Relaxed surfaces of BiSb3O6 (P21)

Miller indices refer to the conventional cell with roughly a = 5.5 Å, b = 4.9 Å, c = 12.3 Å, beta = 90.3°. A slab's termination, or an adsorbate's site, needn't be the most stable one. Unless it was free, the lattice is the bulk crystal's, which may come from another functional.

A (010) slab (6 Bi, 36 O and 18 Sb atoms), relaxed in r2SCAN+rVV10 with the first 24 atoms held:
60
Lattice="5.4205 0 0 -0.1647 12.4367 0 0 0 28.8687" pbc="T T F"
Sb 2.264 4.62 11.744
Bi 5.053 1.574 11.829
Sb 0.333 7.771 12.14
Sb 2.938 10.827 12.135
O 4.739 11.675 12.52
O 2.075 6.91 12.678
O 1.206 9.237 13.238
O 3.874 9.354 13.187
O 4.756 6.935 13.642
O 2.09 11.723 13.663
Sb 2.991 7.816 14.196
Bi 0.203 10.863 14.281
Sb 2.318 1.609 14.588
Sb 4.923 4.666 14.593
O 0.516 0.761 14.973
O 3.181 5.527 15.131
O 1.382 3.083 15.64
O 4.05 3.199 15.691
O 3.166 0.714 16.116
O 0.5 5.502 16.094
Sb 2.264 4.62 16.649
Bi 5.053 1.574 16.734
Sb 0.333 7.771 17.045
Sb 2.938 10.827 17.04
Sb 2.902 10.793 7.239
Sb 0.303 7.786 7.294
O 4.59 11.745 7.659
O 1.977 6.856 7.846
O 3.787 9.222 8.117
O 1.11 9.369 8.131
O 2.052 11.707 8.794
O 4.769 6.975 8.851
Sb 2.954 7.736 9.295
Bi 0.111 10.948 9.313
Sb 2.296 1.562 9.641
Sb 4.93 4.671 9.705
O 0.512 0.749 10.1
O 3.173 5.548 10.236
O 1.392 3.075 10.749
O 4.066 3.264 10.88
O 3.173 0.717 11.204
O 0.501 5.522 11.211
O 4.721 11.668 17.482
O 2.066 6.928 17.619
O 3.857 9.354 18.132
O 1.189 9.245 18.164
O 4.765 6.941 18.581
O 2.072 11.709 18.609
Sb 2.969 7.811 19.14
Bi 0.152 10.81 19.205
Sb 4.988 4.802 19.427
Sb 2.37 1.415 19.462
O 0.538 0.73 19.9
O 3.194 5.519 19.951
O 1.505 2.94 20.674
O 4.168 3.356 20.731
O 0.625 5.546 20.888
O 3.31 0.655 20.985
Sb 2.294 4.589 21.458
Bi 5.082 1.686 21.57

A (001) slab (2 Bi, 12 O and 6 Sb atoms), relaxed in r2SCAN+rVV10 with the first 8 atoms held:
20
Lattice="4.905 0 0 0 5.4205 0 0 0 25.5141" pbc="T T F"
Sb 2.649 3.102 11.148
Bi 4.795 0.367 11.183
O 4.177 2.255 12.043
O 3.034 4.904 11.996
O 0.582 0.516 13.518
O 1.725 3.166 13.471
Bi 2.342 5.053 14.331
Sb 0.196 2.318 14.366
O 4.043 5.077 7.228
O 2.97 2.384 7.264
Sb 4.535 3.327 7.994
Sb 2.602 0.646 8.107
O 3.647 1.37 9.621
O 3.753 4.034 9.696
O 1.3 1.387 15.818
O 1.195 4.05 15.893
Sb 0.149 4.775 17.407
Sb 2.083 2.094 17.52
O 1.59 0.343 18.286
O 0.518 3.036 18.25

A (011) slab (6 Bi, 36 O and 18 Sb atoms), relaxed in r2SCAN+rVV10 with the first 20 atoms held:
60
Lattice="5.4205 0 0 -0.1647 13.369 0 0 0 26.7119" pbc="T T F"
Sb 2.318 3.225 11.809
Sb 0.333 9.855 11.793
O 0.516 2.295 11.856
O 2.075 8.856 11.977
O 3.166 1.831 12.902
Sb 4.923 6.066 12.935
O 4.756 8.526 12.883
Sb 2.938 12.7 12.91
O 1.382 4.21 13.328
O 3.874 10.943 13.348
O 4.05 4.299 13.419
O 1.206 10.816 13.352
O 4.739 13.347 13.579
Sb 2.991 9.142 13.722
Bi 5.053 2.405 13.793
O 3.181 6.67 13.752
O 0.5 6.293 14.639
O 2.09 12.972 14.66
Sb 2.264 5.269 14.831
Bi 0.203 11.945 14.919
Sb 2.175 5.093 7.182
Sb 0.369 11.696 7.25
O 0.457 4.151 7.265
O 2.066 10.695 7.459
Sb 3.025 1.188 8.281
Sb 4.982 7.96 8.34
O 3.038 3.806 8.392
O 4.846 10.46 8.479
O 1.392 6.304 8.56
O 1.117 12.938 8.565
O 3.815 12.813 8.692
O 4.05 6.254 8.848
O 4.77 1.9 9.092
Bi 4.979 4.235 9.147
O 3.242 8.627 9.222
Sb 3.02 10.944 9.162
O 2.196 1.453 10.068
O 0.536 8.176 10.065
Sb 2.323 7.133 10.162
Bi 0.298 0.456 10.283
Sb 2.348 1.339 16.312
Sb 0.341 7.991 16.27
O 0.531 0.488 16.436
O 2.099 7.068 16.518
O 3.237 0.004 17.444
O 4.747 6.699 17.379
Sb 4.976 4.307 17.468
Sb 2.933 10.951 17.515
O 1.475 2.267 17.948
O 1.149 8.884 17.951
O 3.847 9.154 17.996
O 4.114 2.535 18.099
O 3.198 4.875 18.206
O 4.744 11.538 18.18
Sb 2.996 7.305 18.276
Bi 5.104 0.63 18.373
O 0.598 4.539 19.105
O 2.019 11.167 19.226
Sb 2.297 3.478 19.289
Bi 0.209 10.049 19.384

A (012) slab (6 Bi, 36 O and 18 Sb atoms), relaxed in r2SCAN+rVV10 with the first 22 atoms held:
60
Lattice="5.4205 0 0 -0.1647 15.8401 0 0 0 27.8235" pbc="T T F"
O 4.756 8.947 11.853
O 3.181 6.919 12.15
Sb 2.264 5.267 12.781
Sb 2.991 9.295 12.835
O 0.516 0.238 12.926
O 0.5 6.303 12.891
O 1.206 11.004 12.962
O 3.874 11.127 12.994
Sb 2.318 1.142 13.149
Sb 2.938 12.936 13.081
O 3.001 15.333 13.794
O 4.739 13.363 13.909
Bi 0.203 11.635 14.788
O 2.09 12.692 14.835
Bi 4.889 15.625 14.812
O 1.382 1.647 14.888
O 2.075 6.486 14.932
O 4.05 1.707 15
Sb 4.923 3.538 15.046
Sb 0.333 7.495 15.043
O 4.756 5.909 15.704
O 3.181 3.882 16.002
O 2.227 12.794 7.049
Sb 0.471 13.657 7.257
O 4.911 12.077 7.894
Sb 3.149 12.368 8.733
O 1.167 14.21 9.019
O 0.547 3.208 9.083
Sb 3.077 0.197 9.223
O 3.82 14.165 9.248
Sb 2.25 4.161 9.332
O 3.131 2.517 9.99
O 4.848 0.552 10.135
Bi 5.061 2.769 10.909
Bi 0.193 14.67 10.89
O 1.383 4.786 11.021
O 2.042 15.786 10.977
O 2.069 9.471 11.096
O 4.033 4.725 11.174
Sb 4.916 6.535 11.17
Sb 0.388 10.486 11.232
Sb 2.201 2.262 16.577
O 0.511 3.302 16.728
Sb 2.997 6.182 16.68
O 0.388 12.983 16.823
O 1.146 7.881 16.871
O 3.836 8.075 16.984
Sb 2.895 9.909 17.028
Sb 2.176 13.925 17.009
O 3.034 12.285 17.658
O 4.706 10.319 17.845
Bi 0.179 8.548 18.58
O 1.988 9.669 18.739
Bi 4.911 12.582 18.678
O 3.926 14.533 18.712
O 1.266 14.363 18.801
Sb 4.801 0.497 19.081
O 3.063 0.822 19.954
Sb 1.962 15.038 20.537
O 0.36 0.049 20.729
